Relaxed crystal structures

PbHfO3 (Pm-3m), relaxed in r2SCAN+rVV10:
{"group": "Pm-3m", "cell": {"a": 4.12}, "sites": [["Pb", "1a", 0, 0, 0], ["Hf", "1b", 0.5, 0.5, 0.5], ["O", "3c", 0, 0.5, 0.5]]}

Hg2SO4 (C2), relaxed in r2SCAN+rVV10:
{"group": "I2", "cell": {"a": 7.997, "b": 6.955, "c": 5.131, "beta": 127.15}, "sites": [["S", "2a", 0, 0, 0], ["Hg", "4c", 0.3228, 0.1297, 0.7196], ["O", "4c", -0.0099, 0.1249, 0.7508], ["O", "4c", 0.193, 0.8853, 0.1712]]}

Hg2SO4 (P1), relaxed in r2SCAN+rVV10:
{"group": "P1", "cell": {"a": 7.941, "b": 4.806, "c": 5.093, "alpha": 88.52, "beta": 53.25, "gamma": 56.02}, "sites": [["S", "1a", 0, 0, 0], ["O", "1a", 0.0825, 0.2178, 0.9504], ["O", "1a", 0.6896, 0.2302, 0.2941], ["O", "1a", 0.1358, 0.7067, 0.0948], ["O", "1a", 1.1068, 0.8049, 0.6415], ["Hg", "1a", 0.8111, 0.7266, 0.578], ["Hg", "1a", 0.4438, 0.7512, 0.1484]]}

HfSnO3 (R-3), relaxed in r2SCAN+rVV10:
{"group": "R-3", "cell": {"a": 5.376, "c": 20.385}, "sites": [["Sn", "6c", 0, 0, 0.1079], ["Hf", "6c", 0, 0, 0.3326], ["O", "18f", 0.3428, -0.0014, 0.0539]]}

Ba3HfO5 (P4/mmm), relaxed in r2SCAN+rVV10:
{"group": "P4/mmm", "cell": {"a": 4.113, "c": 9.443}, "sites": [["Hf", "1a", 0, 0, 0], ["O", "2f", 0, 0.5, 0], ["O", "2g", 0, 0, 0.2233], ["Ba", "2h", 0.5, 0.5, 0.2137], ["Ba", "1b", 0, 0, 0.5], ["O", "1d", 0.5, 0.5, 0.5]]}

HfTiO4 (P2/c), relaxed in r2SCAN+rVV10:
{"group": "P2/c", "cell": {"a": 4.879, "b": 5.125, "c": 5.019, "beta": 97.15}, "sites": [["Hf", "2f", 0.5, 0.7376, 0.25], ["Ti", "2e", 0, 0.1979, 0.25], ["O", "4g", 0.2471, 0.0614, 1.0101], ["O", "4g", 0.2617, 0.4272, 0.409]]}

PbHfO3 (R-3c), relaxed in r2SCAN+rVV10:
{"group": "R-3c", "cell": {"a": 5.814, "c": 14.134}, "sites": [["Pb", "6a", 0, 0, 0.25], ["Hf", "6b", 0, 0, 0], ["O", "18e", 0.4393, 0, 0.25]]}

Hg3O2(SO4) (R3m), relaxed in r2SCAN+rVV10:
{"group": "R3m", "cell": {"a": 6.904, "c": 10.789}, "sites": [["Hg", "9b", 0.4997, 0.5003, 0], ["O", "3a", 0, 0, 0.3757], ["O", "3a", 0, 0, 0.6269], ["S", "3a", 0, 0, 0.9388], ["O", "3a", 0, 0, 0.0739], ["O", "9b", 0.1169, 0.8831, 0.8879]]}
